Relaxed structures: Pnnm PtGe2(110) on P4/nmm LaCuOSe(100)

4 cells of PtGe2(110) on 3 of LaCuOSe(100), with [1-10] along [001]; the film is strained by +3.2% and +3.2% in the plane and −2.0% along its normal. The learned potential PET-MAD placed the film on the substrate, for up to three pairs of terminations. DFT then relaxed up to 6 Å on each side of the interface, with the rest of the substrate held and the rest of the film rigid, and the same atoms of each slab alone.

The interface (27 Cu, 48 Ge, 27 La, 27 O, 24 Pt and 27 Se atoms), relaxed in r2SCAN+rVV10:
180
Lattice="0 8.7482 0 -12.1277 0 0 0 0 43.2" pbc="T T F"
Se -10.101 7.376 7.037
Se -6.059 7.376 7.037
Se -2.016 7.376 7.037
O -12.126 3.959 7.101
O -8.083 3.959 7.101
O -4.041 3.959 7.101
La -10.105 2.94 7.28
La -6.062 2.94 7.28
La -2.02 2.94 7.28
Cu -12.121 8.452 7.629
Cu -8.078 8.452 7.629
Cu -4.035 8.452 7.629
La -8.084 5.516 8.967
La -4.042 5.516 8.967
La 0.001 5.516 8.967
O -10.106 4.322 9.066
O -6.063 4.322 9.066
O -2.021 4.322 9.066
Cu -10.1 8.581 9.224
Cu -6.057 8.581 9.224
Cu -2.015 8.581 9.224
Se -12.123 1.455 9.274
Se -8.08 1.455 9.274
Se -4.037 1.455 9.274
O -8.084 4.395 11.116
O -4.042 4.395 11.116
O 0.001 4.395 11.116
La -10.106 3.161 11.195
La -6.063 3.161 11.195
La -2.021 3.161 11.195
Se -10.103 7.193 11.198
Se -6.061 7.193 11.198
Se -2.018 7.193 11.198
Cu -12.123 8.653 11.217
Cu -8.08 8.653 11.217
Cu -4.038 8.653 11.217
Cu -10.106 0 13.179
Cu -6.064 0 13.179
Cu -2.021 0 13.179
Se -8.085 1.47 13.179
Se -4.043 1.47 13.179
Se 0 1.47 13.179
O -10.106 4.374 13.179
O -6.064 4.374 13.179
O -2.021 4.374 13.179
La -8.085 5.61 13.179
La -4.043 5.61 13.179
La 0 5.61 13.179
Cu -8.085 0 15.2
Cu -4.043 0 15.2
Cu 0 0 15.2
La -10.106 3.139 15.2
La -6.064 3.139 15.2
La -2.021 3.139 15.2
O -8.085 4.374 15.2
O -4.043 4.374 15.2
O 0 4.374 15.2
Se -10.106 7.278 15.2
Se -6.064 7.278 15.2
Se -2.021 7.278 15.2
Cu -10.106 0 17.221
Cu -6.064 0 17.221
Cu -2.021 0 17.221
Se -8.085 1.47 17.221
Se -4.043 1.47 17.221
Se 0 1.47 17.221
O -10.106 4.374 17.221
O -6.064 4.374 17.221
O -2.021 4.374 17.221
La -8.085 5.61 17.221
La -4.043 5.61 17.221
La 0 5.61 17.221
La -2.022 3.128 19.238
La -10.106 3.151 19.248
La -6.066 3.152 19.248
Se -10.098 7.252 19.192
Se -6.074 7.252 19.192
Se -2.022 7.251 19.2
Cu -4.04 8.731 19.245
Cu -0.005 8.731 19.245
Cu -8.086 0.004 19.258
O -12.121 4.376 19.263
O -8.086 4.392 19.256
O -4.051 4.376 19.263
Cu -10.109 0.015 21.1
Cu -6.063 0.015 21.102
Se -12.124 1.506 21.226
Se -4.049 1.507 21.226
Cu -2.023 8.666 21.198
Se -8.086 1.594 21.252
O -10.054 4.338 21.339
O -6.12 4.338 21.34
O -2.023 4.291 21.296
La -4.018 5.549 21.341
La -0.028 5.548 21.341
La -8.087 5.608 21.303
Cu -8.088 8.589 22.845
Se -10.155 7.263 23.046
Se -6.021 7.263 23.048
Cu -3.937 8.681 23.06
Cu -0.113 8.682 23.062
Se -2.024 7.223 23.195
La -2.023 3.108 23.323
La -10.166 3.153 23.343
La -6.008 3.154 23.343
O -12.124 4.17 23.268
O -4.05 4.17 23.267
O -8.088 4.513 23.67
Ge -9.663 0.208 24.921
Ge -6.524 0.21 24.923
Ge -3.626 0.673 25.407
Ge -0.433 0.672 25.409
Ge -8.091 5.178 25.477
Ge -11.091 5.287 26.072
Ge -5.099 5.288 26.073
Ge -2.03 5.159 26.17
Pt -8.094 7.721 26.465
Pt -9.504 3.345 26.615
Pt -6.685 3.341 26.618
Pt -3.785 3.231 26.664
Pt -0.275 3.229 26.664
Pt -11.026 7.715 26.713
Pt -5.161 7.715 26.714
Pt -2.031 7.692 26.71
Ge -8.095 1.369 27.417
Ge -10.948 1.4 27.543
Ge -5.238 1.401 27.543
Ge -2.031 1.567 27.472
Ge -9.508 6.967 28.518
Ge -6.68 6.967 28.519
Ge -3.572 7.005 28.532
Ge -0.488 7.005 28.531
Ge -9.596 4.489 28.884
Ge -6.593 4.489 28.884
Ge -3.55 4.492 28.862
Ge -0.511 4.492 28.862
Ge -8.094 1.283 29.931
Ge -11.123 1.302 30.009
Ge -5.065 1.302 30.01
Ge -2.03 1.304 29.981
Pt -11.126 3.745 30.77
Pt -8.095 3.745 30.77
Pt -5.063 3.745 30.77
Pt -2.031 3.745 30.77
Pt -9.61 8.117 30.769
Pt -6.578 8.117 30.769
Pt -3.546 8.117 30.769
Pt -0.514 8.117 30.769
Ge -11.124 6.194 31.495
Ge -8.093 6.194 31.495
Ge -5.061 6.194 31.495
Ge -2.029 6.194 31.495
Ge -9.608 2.994 32.667
Ge -6.576 2.994 32.667
Ge -3.545 2.994 32.667
Ge -0.513 2.994 32.667
Ge -9.61 0.491 33.017
Ge -6.578 0.491 33.017
Ge -3.546 0.491 33.017
Ge -0.514 0.491 33.017
Ge -11.126 6.042 33.978
Ge -8.094 6.042 33.978
Ge -5.062 6.042 33.978
Ge -2.03 6.042 33.978
Pt -9.61 4.194 34.873
Pt -6.578 4.194 34.873
Pt -3.546 4.194 34.873
Pt -0.514 4.194 34.873
Pt -11.126 8.533 34.874
Pt -8.094 8.533 34.874
Pt -5.062 8.533 34.874
Pt -2.03 8.533 34.874
Ge -11.123 2.219 35.47
Ge -8.091 2.219 35.47
Ge -5.059 2.219 35.47
Ge -2.027 2.219 35.47
Ge -9.606 6.718 36.21
Ge -6.574 6.718 36.21
Ge -3.542 6.718 36.21
Ge -0.51 6.718 36.21

The strained slab of Pnnm PtGe2(110) alone (48 Ge and 24 Pt atoms), relaxed in r2SCAN+rVV10:
72
Lattice="0 8.7482 0 -12.1277 0 0 0 0 24" pbc="T T F"
Ge -9.611 0.721 6.606
Ge -6.58 0.721 6.606
Ge -3.548 0.721 6.606
Ge -0.516 0.721 6.606
Ge -11.127 5.239 7.254
Ge -8.095 5.239 7.254
Ge -5.064 5.239 7.254
Ge -2.032 5.239 7.254
Pt -9.612 3.249 7.876
Pt -6.58 3.249 7.876
Pt -3.548 3.249 7.876
Pt -0.516 3.249 7.876
Pt -11.128 7.688 7.88
Pt -8.095 7.688 7.88
Pt -5.063 7.688 7.88
Pt -2.032 7.688 7.88
Ge -11.128 1.407 8.803
Ge -8.096 1.407 8.803
Ge -5.064 1.407 8.803
Ge -2.032 1.407 8.803
Ge -9.611 6.956 9.758
Ge -6.579 6.956 9.758
Ge -3.548 6.956 9.758
Ge -0.516 6.956 9.758
Ge -9.612 4.462 10.098
Ge -6.58 4.462 10.098
Ge -3.548 4.462 10.098
Ge -0.516 4.462 10.098
Ge -11.128 1.288 11.278
Ge -8.096 1.288 11.278
Ge -5.064 1.288 11.278
Ge -2.032 1.288 11.278
Pt -11.129 3.732 12.007
Pt -8.097 3.732 12.007
Pt -5.065 3.732 12.007
Pt -2.033 3.732 12.007
Pt -9.612 8.104 12.006
Pt -6.58 8.104 12.006
Pt -3.548 8.104 12.006
Pt -0.516 8.104 12.006
Ge -11.127 6.182 12.731
Ge -8.095 6.182 12.731
Ge -5.063 6.182 12.731
Ge -2.031 6.182 12.731
Ge -9.611 2.982 13.903
Ge -6.579 2.982 13.903
Ge -3.547 2.982 13.903
Ge -0.515 2.982 13.903
Ge -9.612 0.479 14.253
Ge -6.58 0.479 14.253
Ge -3.548 0.479 14.253
Ge -0.516 0.479 14.253
Ge -11.128 6.03 15.215
Ge -8.096 6.03 15.215
Ge -5.064 6.03 15.215
Ge -2.032 6.03 15.215
Pt -9.612 4.182 16.109
Pt -6.58 4.182 16.109
Pt -3.548 4.182 16.109
Pt -0.516 4.182 16.109
Pt -11.128 8.52 16.11
Pt -8.096 8.52 16.11
Pt -5.064 8.52 16.11
Pt -2.033 8.52 16.11
Ge -11.125 2.207 16.707
Ge -8.093 2.207 16.707
Ge -5.061 2.207 16.707
Ge -2.029 2.207 16.707
Ge -9.608 6.705 17.447
Ge -6.576 6.705 17.447
Ge -3.545 6.705 17.447
Ge -0.513 6.705 17.447
